Relaxed surfaces of Bi8CrAl7B16O48 (P1)

Miller indices refer to the conventional cell with roughly a = 11.5 Å, b = 10.2 Å, c = 10.2 Å, alpha = 116.2°, beta = 85.5°, gamma = 94.5°. A slab's termination, or an adsorbate's site, needn't be the most stable one. Unless it was free, the lattice is the bulk crystal's, which may come from another functional.

A (100) slab (14 Al, 32 B, 16 Bi, 2 Cr and 96 O atoms, net moment 6 μB), relaxed in r2SCAN with the first 93 atoms held:
160
Lattice="10.1868 0 0 4.6042 9.112 0 0 0 37.5335" pbc="T T F"
O 3.114 1.333 12.095
O 3.416 3.633 12.059
O 10.754 8.238 12.155
O 10.317 5.954 12.258
O 7.252 7.782 12.681
O 9.809 3.321 12.904
O 7.044 4.567 13.028
O 10.137 0.213 13.117
O 4.587 5.559 13.842
O 7.55 0.93 13.872
O 5.334 1.566 13.954
O 12.564 6.222 13.989
B 7.212 7.921 14.02
B 9.855 3.491 14.236
Bi 3.313 1.963 14.386
Al 6.244 5.256 14.384
Al 9.212 0.77 14.469
Bi 10.556 6.652 14.496
B 6.457 1.247 14.681
B 3.514 5.894 14.676
O 6.954 6.811 14.824
O 7.478 9.053 14.758
O 10.091 4.643 14.941
O 9.695 2.369 15.056
O 6.356 4.252 15.774
O 13.971 8.848 15.84
O 6.59 1.154 16.01
O 3.678 5.814 16.007
O 4.018 1.901 16.639
O 11.284 6.575 16.734
O 9.071 7.203 16.744
O 1.771 2.463 16.77
B 6.393 4.454 17.102
Bi 7.039 7.611 17.077
B 13.794 9.061 17.159
Al 5.654 1.749 17.337
Bi 9.994 3.059 17.297
Al 12.937 6.396 17.345
B 2.935 2.248 17.459
B 10.156 6.878 17.521
O 9.373 1.119 17.842
O 6.674 5.621 17.763
O 6.186 3.342 17.93
O 13.462 7.971 17.97
O 5.782 0.707 18.703
O 2.862 5.316 18.681
O 3.141 2.279 18.782
O 10.267 6.731 18.852
O 7.811 7.96 19.163
O 10.748 2.997 19.517
O 5.56 8.296 19.615
O 8.526 3.646 19.654
B 5.77 0.878 20.031
B 2.932 5.471 20.011
Al 2.206 2.792 20.135
B 6.79 8.048 20.095
Bi 6.509 4.009 20.162
Bi 13.762 8.618 20.228
B 9.657 3.286 20.343
Cr 9.254 7.332 20.279
O 6.114 2.019 20.722
O 13.429 6.599 20.718
O 2.746 4.338 20.814
O 10.087 8.914 20.879
O 2.356 1.672 21.44
O 7.202 7.75 21.38
O 9.929 6.182 21.587
O 9.808 3.122 21.667
O 7.312 4.018 22.378
O 4.643 8.497 22.363
O 5.054 4.55 22.488
O 12.57 8.937 22.595
B 2.435 1.8 22.773
Al 6.334 8.232 22.846
B 9.823 6.37 22.908
Al 8.942 3.729 23.03
Bi 3.054 4.955 23.044
Bi 5.981 0.389 23.122
B 6.178 4.174 23.176
B 13.764 8.715 23.244
O 2.342 0.636 23.547
O 2.644 2.935 23.51
O 9.982 7.541 23.606
O 9.545 5.256 23.709
O 6.48 7.084 24.133
O 9.037 2.623 24.355
O 6.272 3.869 24.479
O 13.969 8.628 24.569
O 6.778 0.232 25.323
O 3.815 4.861 25.293
O 4.562 0.868 25.406
O 11.792 5.524 25.44
B 6.44 7.224 25.471
O 6.138 2.451 7.763
O 13.243 7.23 7.78
O 8.245 7.372 7.94
O 11.113 3.259 7.989
O 5.922 7.885 8.316
O 8.765 3.31 8.489
Bi 6.951 4.306 8.682
B 7.204 7.894 8.658
Bi 14.33 8.927 8.745
B 10.047 3.5 8.792
B 13.304 6.553 8.935
B 6.076 1.909 8.988
Cr 9.5 8.2 9.038
Al 2.023 3.747 9.251
O 2.905 5.227 9.259
O 6.042 0.585 9.406
O 7.762 8.473 9.863
O 2.899 2.471 10.015
O 6.233 2.835 10.038
O 13.779 7.328 10.012
O 10.545 3.921 10.108
O 10.326 6.982 10.127
O 0.769 0.156 10.904
O 8.042 4.755 10.907
O 5.817 5.437 11.093
O 8.748 0.78 11.158
B 3.158 2.515 11.338
Al 7.019 8.954 11.411
B 10.47 7.108 11.468
Al 9.65 4.442 11.563
Bi 6.719 1.151 11.725
B 6.933 4.936 11.723
Bi 3.808 5.713 11.711
B 9.912 0.408 11.785
Bi 2.502 1.317 25.717
B 9.05 2.834 25.689
Bi 9.747 6.006 25.836
Al 8.446 0.144 25.926
Al 5.49 4.607 25.874
B 5.705 0.647 26.114
B 2.754 5.264 26.118
O 6.738 8.38 26.194
O 9.212 4.025 26.345
O 6.156 6.163 26.298
O 8.897 1.733 26.523
O 5.856 0.815 27.438
O 11.377 2.491 27.376
O 5.551 3.718 27.415
O 2.929 5.408 27.447
O 13.087 8.274 27.402
O 8.523 6.321 27.755
O 3.325 1.895 28.097
Al 5.039 2.103 28.24
Al 12.436 6.748 28.306
O 10.724 6.696 28.409
B 2.082 2.386 28.46
Bi 6.791 7.178 28.631
Bi 9.716 2.561 28.698
B 9.398 6.897 28.701
B 13.708 8.54 28.705
B 5.958 4.056 28.81
O 9.862 0.495 28.968
O 6.393 5.23 29.24
O 13.446 7.494 29.521
O 5.793 2.934 29.558
O 1.526 2.633 29.651
O 8.738 7.56 29.666

A (100) slab (14 Al, 32 B, 16 Bi, 2 Cr and 96 O atoms, net moment 6 μB), relaxed in r2SCAN with the first 92 atoms held:
160
Lattice="10.1868 0 0 4.6042 9.112 0 0 0 37.5986" pbc="T T F"
O 6.886 2.716 12.177
O 4.014 7.297 12.174
O 6.255 0.5 12.335
O 3.518 5.036 12.27
O 7.974 8.447 12.836
O 3.128 2.37 12.896
O 10.701 6.879 13.043
O 10.58 3.82 13.123
O 0.811 0.083 13.819
O 8.084 4.716 13.834
O 5.826 5.247 13.944
O 8.738 0.522 14.051
B 3.207 2.498 14.228
Al 7.106 8.93 14.302
B 10.595 7.068 14.364
Al 9.714 4.427 14.486
Bi 3.826 5.653 14.5
Bi 6.753 1.087 14.578
B 6.95 4.872 14.632
B 9.932 0.301 14.699
O 3.114 1.333 15.002
O 3.416 3.633 14.966
O 10.754 8.238 15.062
O 10.317 5.954 15.165
O 7.252 7.782 15.588
O 9.809 3.321 15.811
O 7.044 4.567 15.935
O 10.137 0.213 16.024
O 4.587 5.559 16.749
O 7.55 0.93 16.779
O 5.334 1.566 16.861
O 12.564 6.222 16.896
B 7.212 7.921 16.927
B 9.855 3.491 17.143
Bi 3.313 1.963 17.293
Al 6.244 5.256 17.291
Al 9.212 0.77 17.375
Bi 10.556 6.652 17.403
B 6.457 1.247 17.588
B 3.514 5.894 17.583
O 6.954 6.811 17.731
O 7.478 9.053 17.665
O 10.091 4.643 17.848
O 9.695 2.369 17.963
O 6.356 4.252 18.681
O 13.971 8.848 18.747
O 6.59 1.154 18.917
O 3.678 5.814 18.914
O 4.018 1.901 19.546
O 11.284 6.575 19.641
O 1.771 2.463 19.677
O 9.071 7.203 19.651
B 6.393 4.454 20.009
Bi 7.039 7.611 19.984
B 13.794 9.061 20.066
Al 5.654 1.749 20.244
Bi 9.994 3.059 20.204
Al 12.937 6.396 20.252
B 2.935 2.248 20.365
B 10.156 6.878 20.428
O 9.373 1.119 20.749
O 6.674 5.621 20.67
O 6.186 3.342 20.837
O 13.462 7.971 20.877
O 5.782 0.707 21.61
O 2.862 5.316 21.588
O 3.141 2.279 21.689
O 10.267 6.731 21.759
O 7.811 7.96 22.07
O 10.748 2.997 22.424
O 5.56 8.296 22.522
O 8.526 3.646 22.561
B 5.77 0.878 22.938
B 2.932 5.471 22.917
Al 2.206 2.792 23.042
B 6.79 8.048 23.002
Bi 6.509 4.009 23.069
Bi 13.762 8.618 23.135
B 9.657 3.286 23.25
Cr 9.254 7.332 23.186
O 6.114 2.019 23.629
O 13.429 6.599 23.625
O 2.746 4.338 23.721
O 10.087 8.914 23.786
O 2.356 1.672 24.347
O 7.202 7.75 24.287
O 9.929 6.182 24.494
O 9.808 3.122 24.574
O 7.312 4.018 25.285
O 4.643 8.497 25.27
O 5.054 4.55 25.395
O 12.57 8.937 25.502
O 6.599 6.082 7.708
O 9.448 1.602 7.807
O 4.362 2.274 8.036
O 11.677 6.968 8.038
O 9.307 7.004 8.37
O 2 2.363 8.497
Bi 7.477 7.943 8.544
Bi 10.389 3.382 8.735
B 3.283 2.548 8.812
B 10.563 7.195 8.786
B 6.552 5.558 8.934
B 9.283 1.064 9.022
Al 5.442 2.775 9.309
O 6.363 4.244 9.352
Al 12.696 7.416 9.374
O 13.632 8.875 9.428
O 6.871 6.456 9.975
O 9.573 1.946 10.082
O 3.766 3.022 10.114
O 10.995 7.573 10.13
O 6.266 1.54 10.177
O 3.351 6.138 10.171
O 8.538 8.658 10.597
O 11.455 3.787 10.95
O 1.717 0.046 11.111
O 9.291 4.619 11.177
B 6.469 1.611 11.504
B 3.632 6.197 11.485
B 7.543 8.788 11.54
Al 2.886 3.507 11.579
Bi 7.242 4.789 11.706
Cr 9.983 8.04 11.7
Bi 9.913 0.274 11.785
B 10.403 4.096 11.8
B 2.353 1.879 25.688
Bi 3.008 5.048 25.83
B 9.741 6.445 25.813
Al 6.352 8.331 25.784
Bi 5.932 0.453 25.886
Al 8.972 3.822 25.954
B 6.205 4.323 26.086
B 13.772 8.82 26.135
O 2.433 3.067 26.376
O 9.746 7.676 26.434
O 2.287 0.744 26.481
O 9.494 5.362 26.642
O 6.397 7.298 27.248
O 9.066 2.8 27.419
O 6.357 4.421 27.421
O 13.968 9.027 27.45
O 4.733 1.692 27.536
O 11.98 6.296 27.546
O 3.968 5.736 28.223
Al 5.686 5.808 28.188
O 6.846 1.031 28.337
Al 8.561 1.202 28.277
B 12.888 6.126 28.611
B 6.997 7.571 28.567
B 5.576 1.473 28.653
B 9.736 3.046 28.711
Bi 2.999 1.563 28.759
Bi 10.326 6.177 28.88
O 7.783 8.605 28.863
O 10.49 4.106 29.002
O 6.667 6.559 29.407
O 9.52 1.971 29.509
O 4.936 1.572 29.826
O 12.323 6.22 29.824

A (01-1) slab (14 Al, 32 B, 16 Bi, 2 Cr and 96 O atoms, net moment 6 μB), relaxed in r2SCAN with the first 70 atoms held:
160
Lattice="11.4984 0 0 -0.1781 10.6847 0 0 0 31.3148" pbc="T T F"
O 7.365 8.482 12.137
B 6.135 3.114 12.272
Bi 3.127 2.773 12.372
B 6.046 8.613 12.354
Al 8.803 4.006 12.456
Bi 2.969 8.194 12.488
Al 8.724 9.486 12.504
B 0.033 3.249 12.571
B -0.075 8.647 12.594
O 10.218 3.074 12.768
O 10.113 8.529 12.851
O 5.467 3.962 13.124
O 5.418 9.477 13.21
O 0.962 2.497 13.299
O 0.806 7.793 13.27
O 8.209 4.981 13.828
O 3.583 6.695 13.846
O 3.769 1.427 13.861
O 8.216 10.494 13.869
O 10.38 5.798 14.186
O 10.563 0.509 14.463
B 9.077 5.857 14.495
Bi 6.209 0.218 14.647
B 9.235 0.67 14.599
Bi 6.009 5.365 14.595
Al 0.26 6.747 14.593
B 3.155 0.501 14.667
B 2.931 5.826 14.679
O 1.844 0.264 14.792
Cr 0.516 1.575 14.884
O 1.617 5.736 14.932
O 3.779 4.895 15.296
O 8.514 1.502 15.421
O 8.457 6.638 15.433
O 3.861 10.396 15.411
O 10.962 2.847 15.882
O 11.241 7.773 15.939
O 6.531 3.879 15.988
O 6.628 9.442 16.047
O 1.726 3.024 16.311
O 1.939 8.407 16.48
B 0.455 3.472 16.62
B 0.62 8.604 16.641
Al 3.215 3.913 16.667
Bi 9.077 8.183 16.744
Al 3.318 9.4 16.779
Bi 8.958 2.919 16.904
B 5.883 3.042 16.868
B 6.012 8.573 16.909
O 4.556 2.88 17.025
O 4.698 8.43 17.155
O -0.012 9.491 17.475
O 6.769 2.246 17.593
O 0.045 4.32 17.579
O 6.907 7.715 17.556
O 2.831 5.017 18.008
O 2.761 10.489 18.071
O 9.786 1.427 18.189
O 9.779 6.865 18.232
O 5.077 5.615 18.475
B 3.766 5.775 18.721
O 5.11 0.257 18.844
B 3.8 0.544 18.881
Al 6.451 6.596 18.85
Bi 0.786 0.18 18.955
Al 6.472 1.285 19.045
Bi 0.769 5.643 19.042
B 9.218 0.569 19.094
O 7.869 5.657 19.135
B 9.182 5.953 19.057
O 10.078 2.839 7.214
O 6.198 8.538 7.206
O 9.968 7.849 7.43
O 6.428 3.132 7.495
O 0.968 3.224 7.59
O 4.037 3.419 7.764
B 11.134 3.39 7.876
B 5.233 2.738 8.043
Al 2.461 3.829 8.147
B 5.262 8.077 8.089
O 3.889 8.245 8.094
B 10.991 8.411 8.143
O 0.803 7.99 8.186
Bi 8.09 8.459 8.427
Bi 8.356 3.255 8.466
O 5.162 1.691 8.902
Al 2.352 8.443 8.87
O 10.751 4.12 9.015
O 10.562 9.459 8.981
O 5.871 7.372 9.138
O 2.148 5.155 9.262
O 8.918 1.456 9.485
O 8.753 6.715 9.584
O 2.036 10.074 9.576
B 2.985 5.934 10.042
Bi 0.006 0.191 10.255
Bi 11.308 5.583 10.317
B 3.028 0.19 10.374
B 8.399 0.608 10.417
Al 5.529 0.961 10.388
O 2.51 7.236 10.374
O 4.144 5.469 10.514
O 7.105 0.298 10.614
B 8.274 5.911 10.551
Al 5.565 6.494 10.568
O 4.095 10.456 10.701
O 2.454 1.35 10.875
O 7.017 5.643 10.955
O 9.282 5.136 11.185
O 9.178 10.583 11.177
O 5.267 2.239 11.623
O 0.616 4.136 11.679
O 0.533 9.485 11.718
O 5.154 7.68 11.817
O 7.459 2.99 12.083
O 7.921 0.436 19.423
O 3.193 6.65 19.629
O 9.957 10.337 19.63
O 3.181 1.463 19.668
O 10.084 5.165 19.782
O 5.924 7.614 20.202
O 6.032 2.493 20.285
O 1.412 4.133 20.456
O 8.152 8.231 20.483
O 11.037 2.636 20.702
O 8.249 3.143 20.763
B 6.876 8.442 20.845
Al 9.567 9.137 20.879
B 0.811 2.998 20.969
B 6.938 3.32 20.982
Al 9.807 3.852 20.976
Bi 3.902 8.124 21.029
O 11.017 8.164 20.995
O 1.107 9.966 21.049
Bi 3.857 2.902 21.111
B 0.696 8.647 21.404
O 1.627 2.153 21.737
O 6.325 9.233 21.794
O 6.348 4.159 21.888
O 1.593 7.878 22.119
O 4.397 6.621 22.317
O 9.16 9.987 22.307
Al 1.339 0.545 22.506
O 4.608 1.574 22.487
O 10.156 4.584 22.479
Bi 7.085 0.412 22.848
Bi 6.858 5.961 22.923
O 11.281 0.357 23.247
O 2.854 0.119 23.262
B 9.915 0.152 23.262
B 4.177 0.477 23.252
B 9.927 5.471 23.458
B 4.111 6.103 23.59
Cr 1.194 6.754 23.601
O 11.055 6.21 23.93
O 5.037 10.5 23.862
O 8.705 5.726 24.005
O 8.953 0.693 24.072
O 2.827 6.102 24.061
O 5.204 5.595 24.234

A (10-1) slab (14 Al, 32 B, 16 Bi, 2 Cr and 96 O atoms, net moment 6 μB), relaxed in r2SCAN with the first 80 atoms held:
160
Lattice="10.1868 0 0 -5.3762 15.0785 0 0 0 30.284" pbc="T T F"
O 2.075 13.683 11.846
O 2.842 0.007 11.902
O -1.49 7.642 11.925
B 5.824 3.484 11.996
O 5.533 9.147 12.11
O 4.694 2.727 12.171
Bi 2.148 7.48 12.388
Al 8.561 3.648 12.506
O -1.476 5.368 12.508
B -1.996 10.746 12.589
O 2.282 4.597 12.712
O 6.915 3.046 12.753
B 5.328 8.084 12.906
O -2.255 12.079 12.909
O 4.656 13.626 12.897
B 2.561 0.264 13.217
O 4.134 7.447 13.16
Bi 1.347 11.933 13.244
O 2.354 1.616 13.523
Al -2.102 8.096 13.531
O 6.393 7.557 13.644
O 1.545 9.123 13.562
O -1.956 9.82 13.566
B 4.492 12.563 13.703
O -0.691 2.955 13.776
O 3.355 11.828 13.9
B 1.938 4.814 14.028
Bi 6.162 1.319 14.15
O -2.853 14.465 14.235
O 1.651 6.159 14.293
Al -2.965 12.756 14.377
O 5.566 12.148 14.499
O 0.883 13.578 14.48
B 9.289 1.97 14.661
O 8.126 1.307 14.946
Bi 5.326 5.857 14.941
O -1.235 7.297 14.851
B 1.386 9.355 14.905
O 1.95 3.917 15.022
Al 1.822 2.202 15.119
O 1.109 10.688 15.23
O 5.541 2.995 15.268
O 0.186 1.573 15.457
B -1.647 6.126 15.461
O 7.31 5.601 15.585
O -2.164 12.175 15.782
B 0.646 13.792 15.813
Cr 0.817 6.732 15.886
O 1.493 8.474 15.908
Bi 4.804 10.378 15.891
O 5.862 0.066 16.132
O -0.626 5.476 16.134
O 4.992 7.542 16.156
O 2.758 1.581 16.433
B -2.258 10.986 16.398
B 5.358 3.238 16.602
O -3.383 10.22 16.561
Al 0.505 11.165 16.831
O 0.601 12.891 16.81
O 5.026 4.563 16.902
Bi 4.292 14.9 16.876
O -1.125 10.482 17.036
O 4.395 12.046 17.122
B 2.625 0.512 17.228
O 1.831 6.04 17.27
B 4.682 7.739 17.473
O -3.875 14.831 17.459
O 5.535 2.375 17.622
Al 5.38 0.66 17.728
Bi -1.397 4.119 17.756
O 4.496 9.086 17.811
O 3.718 0.103 17.995
B 1.72 4.933 18.024
O 9.228 1.42 18.17
O 1.372 10.525 18.179
O 0.634 4.131 18.283
Al 4.5 5.112 18.504
O 4.613 6.83 18.455
Bi -1.927 8.805 18.485
B 4.186 12.225 18.464
Bi 3.401 10.112 7.289
O 4.362 8.272 7.653
O 1.733 4.376 7.915
O 4.254 11.682 8.293
B 5.2 7.934 8.683
O 1.874 9.744 8.678
Bi -0.279 4.079 8.929
O 5.414 6.605 9.01
B 2.27 4.47 9.13
O 0.074 1.978 9.349
O 5.802 8.907 9.429
O 3.604 4.377 9.537
B 4.318 12.168 9.614
Al 5.036 5.215 9.851
B 1.951 9.165 9.901
O 4.189 13.479 9.88
Bi -1.265 8.739 10.103
O 0.267 14.308 10.145
O 1.372 4.508 10.207
O -1.099 6.186 10.184
B -0.648 1.865 10.505
O 0.806 8.806 10.588
O 3.131 8.864 10.571
O 4.538 11.303 10.641
Al 4.775 9.625 10.654
O 9.035 3.13 10.91
Bi -1.767 13.402 10.906
O 5.943 4.548 11.134
O 9.318 0.804 11.295
O -1.66 10.517 11.258
B 0.799 13.893 11.3
Al 3.792 14.159 11.439
B -1.349 6.256 11.5
Bi 2.627 2.834 11.613
O -0.17 13.406 12.201
O -1.776 6.038 18.693
O 2.841 4.523 18.753
B 1.245 9.346 18.893
O 4.214 13.556 18.855
O 1.015 15.027 18.93
O 0.132 8.586 18.967
Bi -2.3 13.341 19.34
O 3.866 11.261 19.416
B 8.874 1.69 19.502
Al 4.059 9.409 19.504
O -2.18 10.538 19.711
O 8.472 2.998 19.818
O 5.45 4.201 19.769
O 2.317 9.124 19.791
B 0.827 14.009 19.764
Bi 2.008 2.24 19.858
O 4.007 2.177 19.919
B -2.182 6.349 19.937
O -0.31 13.308 20.049
B 5.144 2.86 20.182
O -2.428 7.65 20.292
O 1.982 13.499 20.432
Al 3.643 14.173 20.427
O -3.12 14.993 20.445
O 9.076 0.798 20.482
O 5.168 8.868 20.648
Bi 1.874 11.321 20.798
O 6.114 2.266 20.895
O 7.777 5.412 20.902
Al 7.153 3.647 20.968
B -2.552 10.727 21.025
O -2.66 12.111 21.328
Al 6.548 8.319 21.5
O 4.458 13.337 21.675
B 2.151 0.35 21.797
O 1.913 1.678 21.92
O -2.796 9.803 21.962
B 6.949 5.637 22.18
O 3.219 11.382 22.354
O 6.545 6.865 22.487
B 4.281 12.244 22.462
O 6.764 4.383 22.584
O -3.089 14.547 22.832
Cr -3.388 12.787 22.902
O 5.279 12.01 23.39

A (001) slab (14 Al, 32 B, 16 Bi, 2 Cr and 96 O atoms, net moment 6 μB), relaxed in r2SCAN with the first 85 atoms held:
160
Lattice="10.1868 0 0 -0.772 11.4725 0 0 0 33.0101" pbc="T T F"
B 9.286 0.042 11.85
O 5.713 3.747 11.84
O 2.07 9.262 11.837
O -0.017 5.352 12.137
O 8.445 10.197 12.085
Bi 9.409 3.101 12.18
Al 1.639 5.912 12.407
O 1.222 2.571 12.619
O 9.1 0.913 12.932
B 2.346 3.281 12.952
O 5.487 6.505 12.985
B 1.789 8.674 13.042
O 3.479 2.494 13.156
O 2.44 4.6 13.177
Bi 2.677 0.282 13.3
O 1.752 7.36 13.324
Al 5.11 3.162 13.405
O 3.922 11.27 13.693
B 5.824 0.507 14.01
O 5.976 1.838 14.094
O 1.582 9.568 14.101
O 8.999 3.689 14.168
B 5.251 5.871 14.177
O 6.143 11.172 14.349
O 5.205 4.552 14.428
Bi 5.39 8.953 14.422
Al 8.561 0.329 14.516
O 7.354 8.464 15.05
O 8.724 10.483 15.11
O 5.09 6.758 15.247
B 8.517 9.163 15.222
O 2.282 0.962 15.253
B 8.79 3.022 15.346
O 8.711 1.7 15.555
O 9.601 8.367 15.618
Bi 8.896 6.114 15.694
Al 1.05 9.072 15.728
O 0.73 5.707 16.116
O 4.769 9.615 16.325
B 1.938 0.342 16.433
B 1.853 6.452 16.39
O 1.986 7.784 16.402
O 8.697 3.866 16.461
Bi 2.148 3.457 16.733
O 1.178 10.499 16.685
O 2.946 5.663 16.756
Al 4.608 6.269 16.879
O 4.134 2.965 17.329
O 1.651 1.254 17.455
B 5.328 3.626 17.51
O 5.533 4.954 17.517
B 4.586 9.004 17.535
O 8.456 6.608 17.689
Bi 5.326 0.622 17.79
O 6.393 2.761 17.781
O 4.763 7.7 17.828
Al 8.085 3.259 18.016
O 7.31 0.03 18.149
B 8.54 0.524 18.368
O 8.789 11.072 18.512
O 8.952 1.825 18.587
O 4.254 9.88 18.574
O 1.545 4.06 18.66
B 8.19 5.94 18.864
Bi 8.018 9.011 18.987
Cr 0.817 0.751 19.072
O 8.231 4.613 19.084
O -0.138 8.703 19.415
B 0.948 9.498 19.692
O 4.992 1.234 19.776
O 1.059 10.836 19.758
B 1.386 3.434 19.872
O 7.932 6.811 19.922
O 2.075 8.731 20.042
O 1.493 2.127 20.14
Bi 1.347 6.492 20.102
Al 3.728 9.352 20.183
O 3.355 6.013 20.562
B 4.492 6.719 20.848
O 4.656 8.052 20.846
B 4.682 0.596 20.945
O 1.109 4.301 20.935
O 7.652 9.816 20.932
O 5.566 5.906 21.232
O 3.841 10.751 21.18
O -0.622 9.502 7.295
O 8.577 2.595 7.581
Bi 6.656 3.44 7.687
O 7.227 5.382 7.984
B 9.715 3.18 8.053
O 6.239 0.746 8.308
O 0.618 2.303 8.254
O 9.447 7.285 8.3
B 9.294 8.619 8.261
O -0.292 4.469 8.373
Bi 9.12 11.304 8.557
Al 8.765 5.756 8.698
Al 1.965 2.69 9.215
O 0.95 10.914 9.214
B 2.889 0.092 9.347
O 3.104 1.44 9.289
O 8.824 9.285 9.464
O 4.162 5.285 9.645
O 3.235 10.771 9.631
Cr 5.67 0.21 9.71
O 6.653 3.39 9.777
Bi 2.522 8.569 9.941
O 2.153 4.097 10.097
B 2.925 5.231 10.148
O 4.543 8.203 10.397
O 5.839 10.29 10.408
O 8.495 5.696 10.493
B 5.679 8.962 10.585
O 9.6 0.665 10.677
B 5.985 2.831 10.812
O 2.356 6.321 10.83
Bi 5.888 5.919 10.874
O 5.645 1.531 10.984
O 6.75 8.207 11.013
Al 8.401 8.807 11.09
B 9.346 6.23 11.42
O 9.434 7.545 11.692
Bi 4.926 3.529 21.17
Al 7.234 6.452 21.494
O 6.925 3.108 21.584
Bi 8.637 0.867 21.979
O 4.513 1.462 22.036
B 8.005 3.838 22.04
O 0.938 7.176 22.074
B 7.361 9.232 22.147
O 8.056 5.159 22.248
O 9.153 3.092 22.278
O 7.324 7.904 22.409
Al 0.597 3.76 22.572
O 0.13 0.358 23.123
Bi 0.932 9.271 23.126
O 1.47 2.402 23.188
O 4.454 4.171 23.202
O 7.173 10.117 23.183
B 1.302 1.062 23.292
B 0.673 6.555 23.345
O 0.771 5.229 23.504
O 2.383 0.245 23.607
Al 4.032 0.855 23.677
O 2.874 8.891 23.713
Bi 4.227 6.161 24.123
B 3.978 9.596 24.152
O 4.17 10.931 24.164
O 0.455 7.515 24.294
B 4.192 3.549 24.499
O 7.744 1.774 24.56
O 5.008 8.797 24.633
O 4.228 2.249 24.687
O 6.345 6.101 24.684
Al 6.546 9.647 24.744
B 6.987 7.152 24.977
B 7.636 0.726 25.201
O 3.944 4.554 25.415
O 7.509 8.238 25.356
O 6.781 11.044 25.773
